Relaxed structures: P-3m1 Sc2C(0001) on F-43m AlSb(111)B

7 cells of Sc2C(0001) on 4 of AlSb(111)B, with [1-540] along [10-1]; the film is strained by −0.8% and −0.8% in the plane and +0.4% along its normal. The learned potential PET-MAD placed the film on the substrate, for up to three pairs of terminations. DFT then relaxed up to 6 Å on each side of the interface, with the rest of the substrate held and the rest of the film rigid, and the same atoms of each slab alone.

The interface (28 Al, 21 C, 28 Sb and 42 Sc atoms), relaxed in r2SCAN+rVV10:
119
Lattice="8.7189 0 0 4.3594 7.5508 0 0 0 53.76" pbc="T T F"
Sb 10.893 6.286 7.243
Al 10.906 4.044 8.938
Al 8.959 7.416 8.939
Al 12.836 7.406 8.928
Sb 2.177 1.254 9.463
Al 6.551 3.777 9.87
Sb 6.549 1.226 10.159
Sb 4.338 5.048 10.161
Sb 8.759 5.053 10.163
Al 2.179 1.258 12.428
Al 6.539 1.267 12.796
Al 4.367 5.029 12.797
Al 8.71 5.029 12.799
Sb 4.359 2.517 13.578
Sb 8.719 2.517 13.578
Sb 6.539 6.292 13.578
Sb 10.899 6.292 13.578
Al 4.359 2.517 16.247
Al 8.719 2.517 16.247
Al 6.539 6.292 16.247
Al 10.899 6.292 16.247
Sb 0 0 17.137
Sb 4.359 0 17.137
Sb 2.18 3.775 17.137
Sb 6.539 3.775 17.137
Al 0 0 19.807
Al 4.359 0 19.807
Al 2.18 3.775 19.807
Al 6.539 3.775 19.807
Sb 2.18 1.258 20.697
Sb 6.539 1.258 20.697
Sb 4.359 5.034 20.697
Sb 8.719 5.034 20.697
Al 2.18 1.258 23.366
Al 6.539 1.258 23.366
Al 4.359 5.034 23.366
Al 8.719 5.034 23.366
Sb 4.359 2.517 24.256
Sb 8.719 2.517 24.256
Sb 6.539 6.292 24.256
Sb 10.899 6.292 24.256
Al 4.297 2.527 26.893
Al 8.736 2.467 26.894
Al 6.578 6.33 26.895
Al 10.912 6.302 27.064
Sb 6.534 3.77 27.595
Sb 0.099 0.005 27.914
Sb 4.327 0.074 27.889
Sb 10.848 3.712 27.902
Al 6.523 3.77 30.204
Al 0.683 0.287 30.597
Al 3.864 0.447 30.573
Al 2.039 3.128 30.592
Sb 6.689 1.186 30.858
Sb 4.23 4.969 30.854
Sb 8.671 5.204 30.871
Sc 2.195 1.286 33.137
Sc 5.288 2.365 33.173
Sc 8.431 3.418 33.17
Sc 5.949 5.61 33.165
Sc 7.835 0.175 33.279
Sc 2.78 4.505 33.278
Sc 9.059 6.716 33.277
C 9.057 1.636 34.401
C 3.437 2.712 34.402
C 6.554 3.797 34.358
C 7.177 7.043 34.395
C 5.944 0.574 34.481
C 9.656 4.883 34.479
C 4.067 5.938 34.481
Sc 4.056 0.932 35.668
Sc 7.185 2.016 35.662
Sc 10.283 3.064 35.668
Sc 4.697 4.144 35.66
Sc 7.786 5.226 35.658
Sc 10.915 6.313 35.713
Sc 5.329 7.388 35.665
Sc 5.924 0.547 38.694
Sc 9.038 1.626 38.694
Sc 3.433 2.705 38.694
Sc 6.547 3.783 38.694
Sc 9.661 4.862 38.694
Sc 4.055 5.941 38.694
Sc 7.169 7.019 38.694
C 4.055 0.907 39.934
C 7.169 1.985 39.934
C 10.283 3.064 39.934
C 4.678 4.143 39.934
C 7.792 5.221 39.934
C 10.906 6.3 39.934
C 5.301 7.379 39.934
Sc 7.792 0.188 41.174
Sc 2.187 1.266 41.174
Sc 5.301 2.345 41.174
Sc 8.415 3.424 41.174
Sc 2.81 4.502 41.174
Sc 5.924 5.581 41.174
Sc 9.038 6.66 41.174
Sc 5.951 0.514 44.195
Sc 9.065 1.593 44.195
Sc 3.46 2.671 44.195
Sc 6.574 3.75 44.195
Sc 9.688 4.829 44.195
Sc 4.083 5.907 44.195
Sc 7.197 6.986 44.195
C 4.08 0.874 45.469
C 7.194 1.952 45.469
C 10.308 3.031 45.469
C 4.703 4.11 45.469
C 7.817 5.188 45.469
C 10.931 6.267 45.469
C 5.326 7.346 45.469
Sc 7.819 0.156 46.645
Sc 2.214 1.235 46.645
Sc 5.327 2.313 46.645
Sc 8.441 3.392 46.645
Sc 2.836 4.471 46.645
Sc 5.95 5.549 46.645
Sc 9.064 6.628 46.645

The strained slab of P-3m1 Sc2C(0001) alone (21 C and 42 Sc atoms), relaxed in r2SCAN+rVV10:
63
Lattice="8.7189 0 0 4.3594 7.5508 0 0 0 26.88" pbc="T T F"
Sc 7.681 0.45 6.753
Sc 2.076 1.529 6.753
Sc 5.19 2.608 6.753
Sc 8.304 3.687 6.753
Sc 11.418 4.765 6.753
Sc 5.813 5.844 6.753
Sc 8.927 6.923 6.753
C 5.808 0.807 7.862
C 8.922 1.885 7.862
C 3.317 2.964 7.862
C 6.431 4.043 7.862
C 9.545 5.122 7.862
C 3.94 6.2 7.862
C 7.054 7.279 7.862
Sc 0.824 0.095 9.193
Sc 3.938 1.173 9.193
Sc 7.052 2.252 9.193
Sc 10.166 3.331 9.193
Sc 4.561 4.409 9.193
Sc 7.675 5.488 9.193
Sc 10.789 6.567 9.193
Sc 5.775 0.912 12.174
Sc 8.889 1.991 12.174
Sc 3.284 3.07 12.174
Sc 6.398 4.149 12.174
Sc 9.512 5.227 12.174
Sc 3.906 6.306 12.174
Sc 7.02 7.385 12.174
C 0.793 0.193 13.415
C 3.906 1.272 13.415
C 7.02 2.351 13.415
C 10.134 3.429 13.415
C 4.529 4.508 13.415
C 7.643 5.587 13.415
C 10.757 6.665 13.415
Sc 7.643 0.553 14.655
Sc 2.038 1.632 14.655
Sc 5.152 2.71 14.655
Sc 8.266 3.789 14.655
Sc 11.38 4.868 14.655
Sc 5.775 5.946 14.655
Sc 8.889 7.025 14.655
Sc 5.802 0.879 17.676
Sc 8.916 1.958 17.676
Sc 3.311 3.036 17.676
Sc 6.425 4.115 17.676
Sc 9.539 5.194 17.676
Sc 3.934 6.272 17.676
Sc 7.048 7.351 17.676
C 0.817 0.16 18.95
C 3.931 1.239 18.95
C 7.045 2.317 18.95
C 10.159 3.396 18.95
C 4.554 4.475 18.95
C 7.668 5.554 18.95
C 10.782 6.632 18.95
Sc 7.67 0.521 20.126
Sc 2.065 1.6 20.126
Sc 5.179 2.679 20.126
Sc 8.292 3.757 20.126
Sc 11.406 4.836 20.126
Sc 5.801 5.915 20.126
Sc 8.915 6.993 20.126

The interface (28 Al, 21 C, 28 Sb and 42 Sc atoms), relaxed in r2SCAN+rVV10:
119
Lattice="8.7189 0 0 4.3594 7.5508 0 0 0 51.2" pbc="T T F"
Sb 4.366 0.295 6.856
Al 8.725 2.696 6.899
Sb 2.45 3.615 6.855
Sb 6.287 3.62 6.857
Al 6.704 6.192 6.896
Al 10.739 6.187 6.903
Sb 4.363 7.543 6.989
Al 4.37 0.004 9.543
Al 2.187 3.78 9.541
Al 6.548 3.781 9.541
Al 0.009 0.005 9.697
Sb 2.207 1.273 10.506
Sb 6.532 1.274 10.505
Sb 4.367 5.019 10.505
Sb 8.728 5.04 10.483
Al 2.18 1.258 13.16
Al 6.539 1.258 13.16
Al 4.359 5.034 13.16
Al 8.719 5.034 13.16
Sb 4.359 2.517 14.05
Sb 8.719 2.517 14.05
Sb 6.539 6.292 14.05
Sb 10.899 6.292 14.05
Al 4.359 2.517 16.72
Al 8.719 2.517 16.72
Al 6.539 6.292 16.72
Al 10.899 6.292 16.72
Sb 0 0 17.609
Sb 4.359 0 17.609
Sb 2.18 3.775 17.609
Sb 6.539 3.775 17.609
Al 0 0 20.279
Al 4.359 0 20.279
Al 2.18 3.775 20.279
Al 6.539 3.775 20.279
Sb 2.18 1.258 21.169
Sb 6.539 1.258 21.169
Sb 4.359 5.034 21.169
Sb 8.719 5.034 21.169
Al 2.18 1.258 23.838
Al 6.539 1.258 23.838
Al 4.359 5.034 23.838
Al 8.719 5.034 23.838
Sb 8.716 2.513 24.521
Sb 4.38 2.53 24.768
Sb 6.53 6.313 24.811
Sb 10.896 6.264 24.777
Al 8.64 2.401 27.076
Al 4.457 2.774 27.447
Al 10.823 6.026 27.454
Al 6.486 6.417 27.537
Sb 4.416 0.088 28.37
Sb 1.953 3.376 28.375
Sb 8.164 0.34 28.517
Sb 7.055 3.856 28.511
Al 4.52 5.138 28.577
Sc 6.194 0.39 30.943
Sc 3.085 1.476 30.918
Sc 8.668 2.544 30.857
Sc 8.04 5.785 30.907
Sc 5.562 3.659 30.994
Sc 11.226 4.702 30.959
Sc 4.941 6.819 30.983
C 4.315 0.031 32.121
C 1.23 1.114 32.058
C 6.816 2.171 32.109
C 3.694 3.246 32.124
C 9.302 4.356 32.06
C 11.793 6.508 32.139
C 6.211 5.42 32.16
Sc 8.078 0.761 33.375
Sc 4.951 1.816 33.386
Sc 1.817 2.906 33.356
Sc 7.461 3.968 33.376
Sc 4.329 5.056 33.427
Sc 9.916 6.136 33.369
Sc 6.829 7.234 33.381
Sc 4.327 0.035 36.386
Sc 1.213 1.114 36.386
Sc 6.818 2.192 36.386
Sc 3.704 3.271 36.386
Sc 9.309 4.35 36.386
Sc 6.195 5.428 36.386
Sc 11.8 6.507 36.386
C 8.063 0.754 37.626
C 4.95 1.833 37.626
C 1.836 2.911 37.626
C 7.441 3.99 37.626
C 4.327 5.069 37.626
C 9.932 6.147 37.626
C 6.818 7.226 37.626
Sc 6.195 0.394 38.866
Sc 3.081 1.473 38.866
Sc 8.686 2.552 38.866
Sc 5.572 3.631 38.866
Sc 11.177 4.709 38.866
Sc 8.063 5.788 38.866
Sc 4.95 6.866 38.866
Sc 4.354 0.068 41.888
Sc 1.24 1.147 41.888
Sc 6.845 2.226 41.888
Sc 3.731 3.304 41.888
Sc 9.336 4.383 41.888
Sc 6.222 5.462 41.888
Sc 11.827 6.54 41.888
C 8.088 0.787 43.162
C 4.974 1.866 43.162
C 1.86 2.945 43.162
C 7.465 4.023 43.162
C 4.351 5.102 43.162
C 9.956 6.181 43.162
C 6.843 7.259 43.162
Sc 6.222 0.426 44.337
Sc 3.108 1.505 44.337
Sc 8.713 2.583 44.337
Sc 5.599 3.662 44.337
Sc 11.204 4.741 44.337
Sc 8.09 5.819 44.337
Sc 4.976 6.898 44.337
